Relaxed structures from a DFT study of the aqueous cleavage of the Si-Si bond of SiH2(OH)-Si(GeH3)3 (a cluster model of SiGe) by OH⁻; 3 further explicit waters

They can include metastable forms and fragments. Learned potentials proposed many of the starting structures.

The reactants' complex (3 Ge, 19 H, 5 O and 2 Si atoms, charge -1, singlet), relaxed in B3LYP-D4 in a continuum of water:
29
pbc="F F F"
O 0.271 -0.277 -1.793
Si 1.314 0.675 -1.011
Si 0.8 0.828 1.284
Ge 1.883 2.707 2.293
Ge -1.563 1.09 1.553
Ge 1.453 -1.123 2.502
O -2.167 0.64 -2.241
O -0.564 -2.547 -0.735
O -3.19 -1.85 -1.419
O 0.845 -1.458 -4.092
H -1.226 0.329 -2.063
H 1.311 2.079 -1.538
H 2.733 0.207 -1.132
H 3.419 2.611 2.159
H 1.551 2.808 3.798
H 1.439 4.029 1.626
H -2.113 2.187 0.611
H -1.932 1.491 2.999
H -2.309 -0.221 1.225
H 0.679 -2.378 2.035
H 2.96 -1.416 2.322
H 1.186 -0.961 4.016
H -2.343 1.299 -1.552
H -0.364 -2.516 0.213
H -0.207 -1.681 -1.102
H -2.958 -0.944 -1.724
H -2.322 -2.198 -1.113
H 0.644 -1.008 -3.219
H 0.77 -2.404 -3.902

The products' complex (3 Ge, 19 H, 5 O and 2 Si atoms, charge -1, singlet), relaxed in B3LYP-D4 in a continuum of water:
29
pbc="F F F"
O -2.601 -0.205 1.419
Si -2.522 1.303 0.713
Si 1.309 -0.124 0.304
Ge 2.201 -2.025 -0.833
Ge 2.781 1.749 0.147
Ge 0.902 -0.687 2.589
O -2.518 1.292 -0.887
O -1.76 -2.398 -0.028
O -1.949 -0.855 -2.249
O -0.671 2.729 -2.128
H 0.036 0.243 -0.358
H -3.707 2.007 1.295
H -1.309 1.992 1.26
H 1.261 -3.241 -0.677
H 3.579 -2.415 -0.258
H 2.373 -1.749 -2.343
H 2.972 2.176 -1.325
H 4.169 1.409 0.73
H 2.219 2.958 0.925
H 0.245 0.479 3.356
H -0.009 -1.926 2.71
H 2.242 -1.016 3.283
H -2.161 -0.008 -1.729
H -1.758 -1.921 -0.9
H -1.085 -0.692 -2.655
H 0.181 2.466 -1.752
H -0.862 -2.746 0.074
H -2.207 -0.976 0.946
H -1.352 2.182 -1.63

An intermediate (3 Ge, 19 H, 5 O and 2 Si atoms, charge -1, singlet), relaxed in B3LYP-D4 in a continuum of water:
29
pbc="F F F"
O 1.076 1.433 2.003
Si -0.568 1.337 1.186
Si 0.342 0.515 -0.862
Ge 2.729 0.599 -1.048
Ge -0.482 1.849 -2.675
Ge -0.24 -1.721 -1.486
O -2.865 -1.495 1.076
O -0.687 -2.572 2.535
O -2.28 1.06 0.571
O 1.741 -1.147 2.302
H 1.725 1.992 1.551
H -0.973 0.502 2.349
H -0.736 2.825 1.195
H 3.423 -0.523 -0.238
H 3.203 0.447 -2.513
H 3.299 1.941 -0.527
H -0.116 1.268 -4.061
H 0.077 3.292 -2.627
H -2.026 1.968 -2.627
H -1.757 -1.892 -1.73
H 0.181 -2.765 -0.429
H 0.468 -2.107 -2.808
H -2.906 -1.971 0.233
H 0.124 -2.036 2.39
H -1.392 -2.147 1.999
H -2.682 -0.546 0.821
H -2.495 1.457 -0.287
H 2.25 -1.395 1.516
H 1.567 -0.169 2.19

An intermediate (3 Ge, 19 H, 5 O and 2 Si atoms, charge -1, singlet), relaxed in B3LYP-D4 in a continuum of water:
29
pbc="F F F"
O -2.226 0.14 1.175
Si -2.463 1.777 1.089
Si 0.954 -0.549 0.924
Ge 1.985 -1.986 -0.718
Ge 2.189 1.449 0.365
Ge 2.366 -1.2 2.772
O -2.716 2.3 -0.445
O -3.108 -1.437 -0.921
O -1.202 -0.796 -2.783
O -0.809 1.842 -2.249
H -2.853 -0.908 -0.129
H -3.703 2.083 1.831
H -1.281 2.445 1.687
H 1.656 -3.491 -0.495
H 3.539 -1.936 -0.833
H 1.493 -1.703 -2.171
H 1.758 2.082 -0.996
H 3.738 1.324 0.236
H 1.972 2.598 1.394
H 2.187 -0.279 4.015
H 2.045 -2.629 3.299
H 3.905 -1.216 2.519
H -0.912 0.876 -2.458
H -1.862 -1.091 -2.106
H -0.379 -1.261 -2.557
H 0.067 1.917 -1.835
H -3.091 -2.36 -0.625
H -1.259 -0.156 1.134
H -1.99 2.162 -1.119
